Relaxed crystal structures

CsNbN2 (I-42d), relaxed in r2SCAN:
{"group": "I-42d", "cell": {"a": 6.204, "c": 8.821}, "sites": [["Nb", "4a", 0, 0, 0], ["Cs", "4b", 0, 0, 0.5], ["N", "8d", 0.0551, 0.25, 0.125]]}

KNbN2 (I-42d), relaxed in r2SCAN:
{"group": "I-42d", "cell": {"a": 5.835, "c": 8.597}, "sites": [["Nb", "4a", 0, 0, 0], ["K", "4b", 0, 0, 0.5], ["N", "8d", 0.1168, 0.25, 0.125]]}

KTaN2 (P4/nmm), relaxed in r2SCAN:
{"group": "P4/nmm", "origin": 2, "cell": {"a": 3.988, "c": 8.525}, "sites": [["K", "2c", 0.25, 0.25, 0.3669], ["Ta", "2c", 0.25, 0.25, 0.9135], ["N", "2a", 0.75, 0.25, 0], ["N", "2c", 0.25, 0.25, 0.7048]]}

NaTaN2 (Cm), relaxed in r2SCAN:
{"group": "Cm", "cell": {"a": 5.418, "b": 3.121, "c": 5.923, "beta": 107.83}, "sites": [["Ta", "2a", 0.023, 0, 0.003], ["Na", "2a", 0.508, 0, 0.503], ["N", "2a", 0.2751, 0, 0.8097], ["N", "2a", 0.736, 0, 0.1964]]}

NaNbN2 (Cm), relaxed in r2SCAN:
{"group": "Cm", "cell": {"a": 5.48, "b": 3.126, "c": 5.946, "beta": 108.35}, "sites": [["Nb", "2a", 0.032, 0, 0.002], ["Na", "2a", 0.4962, 0, 0.5024], ["N", "2a", 0.2618, 0, 0.8068], ["N", "2a", 0.7182, 0, 0.1984]]}

KTaN2 (Cm), relaxed in r2SCAN:
{"group": "Cm", "cell": {"a": 5.509, "b": 3.151, "c": 6.627, "beta": 106.33}, "sites": [["Ta", "2a", 0.046, 0, 0], ["K", "2a", 0.5195, 0, 0.5001], ["N", "2a", 0.2932, 0, 0.83], ["N", "2a", 0.7351, 0, 0.1709]]}

CsSbN2 (C2/c), relaxed in r2SCAN:
{"group": "C2/c", "cell": {"a": 8.444, "b": 10.828, "c": 5.657, "beta": 123.16}, "sites": [["Cs", "4e", 0, 0.3516, 0.25], ["Sb", "4e", 0, 0.9884, 0.25], ["N", "8f", 0.1521, 0.0897, 0.1369]]}
